Relaxed structures from a DFT study of these cases:
- bis(ethylcyclopentadienyl)ruthenium adsorbed on a full inhibitor layer of benzotriazole (bound by benzotriazole → C6H4N3* + ½ H2; 4.7 per nm²) on bare Cu(111)
- the reaction Ru(EtCp)2 → Ru(EtCp)* + EtCp* (Ru(EtCp)2 = bis(ethylcyclopentadienyl)ruthenium) at a full inhibitor layer of benzotriazole (bound by benzotriazole → C6H4N3* + ½ H2; 4.7 per nm²) on bare Cu(111)
- the reaction [C6H4N3]* + Ru(EtCp)2 → EtCp* + [C6H4N3]Ru(EtCp)* (Ru(EtCp)2 = bis(ethylcyclopentadienyl)ruthenium) at a full inhibitor layer of benzotriazole (bound by benzotriazole → C6H4N3* + ½ H2; 4.7 per nm²) on bare Cu(111)
- bis(ethylcyclopentadienyl)ruthenium adsorbed on a full inhibitor layer of benzotriazole (bound by benzotriazole → C6H4N3* + ½ H2; 4.7 per nm²), less one molecule per cell, on bare Cu(111)
- the reaction Ru(EtCp)2 → C14H17Ru* + H* (by C-H scission; Ru(EtCp)2 = bis(ethylcyclopentadienyl)ruthenium) at a full inhibitor layer of benzotriazole (bound by benzotriazole → C6H4N3* + ½ H2; 4.7 per nm²), less one molecule per cell, on bare Cu(111)

They can include metastable forms and reference structures, such as a clean host or a free molecule. Learned potentials proposed many of the starting structures, and made any amorphous part.

A slab (C50Cu108H42N18Ru), relaxed in r2SCAN+rVV10 with the first 54 atoms held:
219
Lattice="13.0813 0 0 -6.5407 11.3288 0 0 0 30" pbc="T T F"
Cu 2.907 0 6
Cu 7.267 0 6
Cu 11.628 0 6
Cu 0.727 1.259 6
Cu 5.087 1.259 6
Cu 9.448 1.259 6
Cu -1.454 2.518 6
Cu 2.907 2.518 6
Cu 7.267 2.518 6
Cu 0.727 3.776 6
Cu 5.087 3.776 6
Cu 9.448 3.776 6
Cu -1.454 5.035 6
Cu 2.907 5.035 6
Cu 7.267 5.035 6
Cu -3.634 6.294 6
Cu 0.727 6.294 6
Cu 5.087 6.294 6
Cu -1.454 7.553 6
Cu 2.907 7.553 6
Cu 7.267 7.553 6
Cu -3.634 8.811 6
Cu 0.727 8.811 6
Cu 5.087 8.811 6
Cu -5.814 10.07 6
Cu -1.453 10.07 6
Cu 2.907 10.07 6
Cu 1.454 0 8.056
Cu 5.814 0 8.056
Cu 10.174 0 8.056
Cu -0.727 1.259 8.056
Cu 3.634 1.259 8.056
Cu 7.994 1.259 8.056
Cu 1.454 2.518 8.056
Cu 5.814 2.518 8.056
Cu 10.174 2.518 8.056
Cu -0.727 3.776 8.056
Cu 3.634 3.776 8.056
Cu 7.994 3.776 8.056
Cu -2.907 5.035 8.056
Cu 1.454 5.035 8.056
Cu 5.814 5.035 8.056
Cu -0.727 6.294 8.056
Cu 3.634 6.294 8.056
Cu 7.994 6.294 8.056
Cu -2.907 7.553 8.056
Cu 1.454 7.553 8.056
Cu 5.814 7.553 8.056
Cu -5.087 8.811 8.056
Cu -0.727 8.811 8.056
Cu 3.634 8.811 8.056
Cu -2.907 10.07 8.056
Cu 1.454 10.07 8.056
Cu 5.814 10.07 8.056
Cu 4.37 0.007 10.087
Cu 2.181 1.245 10.077
Cu 6.514 1.211 10.124
Cu 10.924 1.246 10.117
Cu -0.03 2.509 10.092
Cu 8.709 2.513 10.078
Cu 2.163 3.764 10.072
Cu 6.518 3.768 10.076
Cu 4.352 5.007 10.098
Cu 8.722 5.021 10.1
Cu -2.2 6.26 10.077
Cu 2.156 6.287 10.116
Cu 6.543 6.308 10.106
Cu 0.014 7.521 10.129
Cu 4.332 7.541 10.068
Cu -2.206 8.797 10.094
Cu 2.167 8.801 10.141
Cu 6.546 8.783 10.098
Cu 0.008 10.041 10.101
Cu -4.352 10.05 10.085
Cu 4.335 10.07 10.134
Cu 2.178 11.306 10.064
Cu 6.535 11.306 10.086
Cu 4.383 2.493 10.151
Cu 10.895 3.753 10.173
Cu -0.034 5.043 10.174
Cu 8.715 7.541 10.169
Cu 9.461 1.255 12.031
Cu -1.48 7.53 12.049
Cu 2.898 0.017 12.109
Cu 7.318 0.025 12.121
Cu 0.772 1.238 12.075
Cu 2.871 2.52 12.096
Cu 7.211 2.485 12.055
Cu 0.729 3.739 12.105
Cu 2.89 4.985 12.08
Cu 7.237 5.028 12.063
Cu -3.633 6.295 12.146
Cu 5.07 6.285 12.075
Cu 2.965 7.56 12.123
Cu 5.094 8.778 12.075
Cu -5.793 10.047 12.07
Cu -1.457 10.05 12.088
Cu -1.429 2.539 12.228
Cu 9.323 3.664 12.156
Cu 5.067 3.839 12.198
Cu -1.475 5.057 12.24
Cu 0.624 8.713 12.164
Cu -3.594 8.838 12.21
Cu 2.912 10.09 12.2
Cu 5.114 11.229 12.161
Cu 5.066 1.178 12.335
Cu 0.702 6.196 12.306
Cu 7.201 7.489 12.273
H -2.281 11.116 13.069
N 1.668 10.526 13.841
N -2.724 5.41 13.896
N 12.011 0.463 13.989
N 9.508 4.33 13.976
N 2.617 7.168 13.974
N -4.288 8.825 14.046
N 0.794 9.473 13.98
N 11.994 1.82 14.052
N 5.386 1.98 14.139
N 5.366 3.329 14.062
N 7.729 7.984 14.13
N 1.539 6.369 14.152
H 9.652 1.451 14.914
H 4.699 8.926 14.892
H -1.229 7.559 15.143
C 1.817 11.048 15.097
N 5.779 11.216 15.12
N 9.031 4.131 15.162
C -2.659 5.911 15.169
H 5.622 5.964 15.207
C 3.03 7.555 15.198
N 0.391 9.303 15.198
H -2.341 10.623 15.226
C -0.775 2.133 15.332
C 5.567 3.787 15.319
N 7.263 7.864 15.342
C -4.066 9.286 15.303
N 5.575 1.53 15.353
N 1.248 6.188 15.418
H -0.743 4.305 15.467
C 9.087 0.805 15.575
C 4.042 8.431 15.598
C -1.898 6.938 15.726
C 5.684 5.08 15.831
C -3.105 10.155 15.834
C 1.018 10.257 15.948
C 12.501 0.904 16.007
C -0.665 3.362 15.989
C 9.581 5.096 15.958
H 2.517 2.528 16.11
C 5.695 2.638 16.136
C 2.158 6.928 16.116
C 8.044 8.664 16.122
C 9.03 1.039 16.933
C 4.153 8.662 16.951
C 2.812 2.645 17.147
C -2.016 7.115 17.089
C 5.941 5.183 17.184
C -3.154 10.369 17.195
H 9.584 1.876 17.343
C -0.419 3.31 17.343
H 3.541 4.594 17.308
C 9.459 5.299 17.335
H 4.907 9.356 17.301
C 0.966 10.504 17.322
C -0.29 0.872 17.375
H 1.847 4.462 17.426
C 5.938 2.766 17.513
C 2.298 7.163 17.489
C -5.07 8.895 17.501
H 6.061 6.172 17.612
H -1.442 7.907 17.558
H -2.407 11.017 17.643
H 3.124 1.759 17.68
C 8.264 0.227 17.797
C 2.759 3.95 17.768
H -0.338 4.236 17.898
H 8.807 4.673 17.93
C -2.871 6.318 17.882
C 3.296 8.032 17.881
H 6.421 11.263 17.887
C -0.227 2.087 18.027
C 6.067 4.044 18.013
C -4.121 9.751 18.02
H 0.362 9.886 17.976
H 6.043 1.89 18.14
H 7.277 8.405 18.13
H 1.655 6.677 18.213
H 8.264 0.45 18.858
H -2.93 6.515 18.946
H 3.421 8.257 18.935
H -0.016 2.12 19.089
H 6.256 4.186 19.071
H -0.422 6.067 19.052
H -4.105 9.95 19.086
C 2.931 3.994 19.255
H 3.931 5.965 19.568
H 1.293 8.152 19.821
H 2.157 2.008 19.935
C 3.56 5.046 19.996
C -0.226 5.798 20.08
C 2.626 2.948 20.184
H -1.161 3.771 20.26
H -1.09 8.789 20.254
C -0.623 4.585 20.721
Ru 1.555 4.756 20.811
C 0.87 8.043 20.822
H 0.022 10.049 20.805
C 0.436 6.63 21.039
C -0.301 9.019 20.975
C 3.654 4.646 21.363
C 3.072 3.347 21.48
H 1.663 8.296 21.531
H -0.737 8.958 21.974
C -0.207 4.657 22.085
H 4.088 5.223 22.165
C 0.444 5.914 22.279
H 2.986 2.767 22.387
H -0.355 3.896 22.836
H 0.873 6.272 23.204

A slab (C50Cu108H42N18Ru), relaxed in r2SCAN+rVV10 with the first 54 atoms held:
219
Lattice="13.0813 0 0 -6.5407 11.3288 0 0 0 30" pbc="T T F"
Cu 2.907 0 6
Cu 7.267 0 6
Cu 11.628 0 6
Cu 0.727 1.259 6
Cu 5.087 1.259 6
Cu 9.448 1.259 6
Cu -1.454 2.518 6
Cu 2.907 2.518 6
Cu 7.267 2.518 6
Cu 0.727 3.776 6
Cu 5.087 3.776 6
Cu 9.448 3.776 6
Cu -1.454 5.035 6
Cu 2.907 5.035 6
Cu 7.267 5.035 6
Cu -3.634 6.294 6
Cu 0.727 6.294 6
Cu 5.087 6.294 6
Cu -1.454 7.553 6
Cu 2.907 7.553 6
Cu 7.267 7.553 6
Cu -3.634 8.811 6
Cu 0.727 8.811 6
Cu 5.087 8.811 6
Cu -5.814 10.07 6
Cu -1.453 10.07 6
Cu 2.907 10.07 6
Cu 1.454 0 8.056
Cu 5.814 0 8.056
Cu 10.174 0 8.056
Cu -0.727 1.259 8.056
Cu 3.634 1.259 8.056
Cu 7.994 1.259 8.056
Cu 1.454 2.518 8.056
Cu 5.814 2.518 8.056
Cu 10.174 2.518 8.056
Cu -0.727 3.776 8.056
Cu 3.634 3.776 8.056
Cu 7.994 3.776 8.056
Cu -2.907 5.035 8.056
Cu 1.454 5.035 8.056
Cu 5.814 5.035 8.056
Cu -0.727 6.294 8.056
Cu 3.634 6.294 8.056
Cu 7.994 6.294 8.056
Cu -2.907 7.553 8.056
Cu 1.454 7.553 8.056
Cu 5.814 7.553 8.056
Cu -5.087 8.811 8.056
Cu -0.727 8.811 8.056
Cu 3.634 8.811 8.056
Cu -2.907 10.07 8.056
Cu 1.454 10.07 8.056
Cu 5.814 10.07 8.056
Cu 10.901 1.235 10.062
Cu 0.021 2.494 10.132
Cu 4.379 2.5 10.135
Cu 8.711 2.499 10.053
Cu -2.172 3.775 10.089
Cu 2.168 3.756 10.088
Cu 6.518 3.758 10.098
Cu 4.367 5.006 10.097
Cu 8.707 5.016 10.062
Cu -2.183 6.248 10.097
Cu 2.153 6.291 10.115
Cu 6.535 6.281 10.064
Cu -0.014 7.538 10.084
Cu 4.336 7.534 10.078
Cu 8.717 7.545 10.065
Cu -2.188 8.827 10.08
Cu 2.171 8.786 10.091
Cu 6.551 8.81 10.074
Cu -4.357 10.078 10.128
Cu -0.021 10.073 10.121
Cu 4.359 10.066 10.078
Cu 2.144 11.312 10.113
Cu 4.332 0.005 10.232
Cu 2.165 1.214 10.187
Cu 6.515 1.215 10.154
Cu -0.01 5.031 10.171
Cu -6.536 11.318 10.153
Cu 11.585 2.514 12.042
Cu 9.431 1.28 12.079
Cu 2.912 2.499 12.099
Cu 7.296 2.514 12.07
Cu 9.401 3.758 12.074
Cu 2.929 5.035 12.056
Cu 7.283 5.035 12.1
Cu 5.13 6.308 12.089
Cu 9.399 6.265 12.096
Cu -1.526 7.503 12.051
Cu 7.257 7.488 12.092
Cu -3.659 8.732 12.083
Cu 0.723 8.794 12.064
Cu 5.105 8.787 12.062
Cu 2.916 10.046 12.074
Cu 7.242 9.982 12.129
Cu 5.022 11.308 12.104
Cu 0.803 3.763 12.157
Cu 5.099 3.874 12.219
Cu 0.663 6.336 12.195
Cu 3.014 7.555 12.161
Cu -1.513 9.978 12.174
Cu 0.705 1.261 12.303
Cu 5.1 1.251 12.269
Cu -1.572 5.017 12.26
Cu 0.807 11.318 12.286
Cu -3.648 11.32 12.399
N 11.723 0.195 13.998
N 0.344 4.175 14.009
N 1.123 7.114 14.034
N 2.437 7.444 14.016
N -5.277 9.787 13.986
N -0.812 9.914 13.993
N 5.289 1.993 14.135
N 5.278 3.346 14.133
N 0.368 10.577 14.113
N -0.914 4.577 14.158
N -4.248 10.588 14.325
N -0.315 0.908 14.449
H 8.246 3.362 14.436
H -2.411 7.104 14.498
H 10.746 2.481 14.744
H 8.055 6.55 14.796
H 2.954 3.51 14.923
N 4.438 10.968 14.927
N 7.235 9.168 14.997
N -1.308 9.506 15.127
C 0.909 4.108 15.236
N 0.622 7.093 15.244
N 5.395 1.482 15.328
C 2.809 7.63 15.301
H 4.911 8.211 15.285
C 8.771 3.246 15.378
C 5.373 3.725 15.433
N -1.2 4.735 15.439
C -2.927 6.938 15.433
C 0.619 10.623 15.446
C 10.08 2.765 15.547
H 5.284 5.893 15.496
C 2.2 3.799 15.644
C 8.786 6.638 15.589
H 8.94 0.479 15.714
C -4.16 10.493 15.681
C -0.39 0.793 15.806
C 4.036 7.971 15.88
C 5.36 4.973 16.064
C 1.653 7.395 16.079
C -5.167 9.592 16.095
C -0.444 9.941 16.078
C 5.02 11.326 16.101
C 5.442 2.53 16.19
C -0.088 4.455 16.16
C 1.586 11.29 16.198
H 3.975 0.465 16.304
Ru 9.917 4.902 16.308
H 1.306 1.843 16.628
C -3.345 11.122 16.624
C 8.283 3.566 16.678
C -2.314 6.969 16.737
C 0.41 1.286 16.839
C 10.409 2.794 16.95
H 7.33 3.99 16.901
H -1.261 7.148 16.894
C 2.436 3.852 17.001
C 8.564 6.447 16.99
C 4.06 8.01 17.257
H 11.357 2.508 17.376
H 3.402 3.583 17.381
C 5.41 4.976 17.448
H 7.616 6.204 17.445
C -5.363 9.293 17.448
C 4.661 11.032 17.422
C 0.155 4.49 17.53
C 1.699 7.472 17.476
C -0.55 9.886 17.469
C 5.515 2.545 17.589
H 3.802 10.416 17.63
C 1.446 11.26 17.57
C 9.273 3.239 17.661
C -3.295 6.691 17.71
H 4.98 8.281 17.759
H 6.929 8.62 17.756
C 1.438 4.195 17.931
H -1.386 9.382 17.93
H 5.347 5.924 17.969
C 2.915 7.766 18.047
C -3.558 10.83 17.953
C 0.042 1.001 18.135
H 5.582 1.618 18.146
H 0.816 7.303 18.079
H 8.711 0.455 18.182
C 5.496 3.785 18.204
H -0.638 4.726 18.226
C 0.399 10.561 18.205
C 11.99 0.215 18.429
C -4.552 9.923 18.366
H -2.944 11.316 18.704
H 0.661 1.368 18.947
H 1.692 4.213 18.985
C 9.056 3.273 19.135
H 2.999 7.831 19.127
C -3.197 6.766 19.199
H 5.53 3.85 19.286
H 0.345 10.558 19.289
H 8.45 2.391 19.381
H 8.417 4.127 19.384
H -1.388 7.948 19.407
H -4.708 9.754 19.427
H -1.106 6.215 19.486
H -3.848 7.594 19.498
H 5.209 11.322 19.464
H 9.442 5.871 19.644
H 10.934 2.388 19.747
H -2.142 4.149 19.758
C -1.804 7.005 19.763
C 10.329 3.269 19.966
H -1.842 7.047 20.853
H 10.095 3.267 21.032
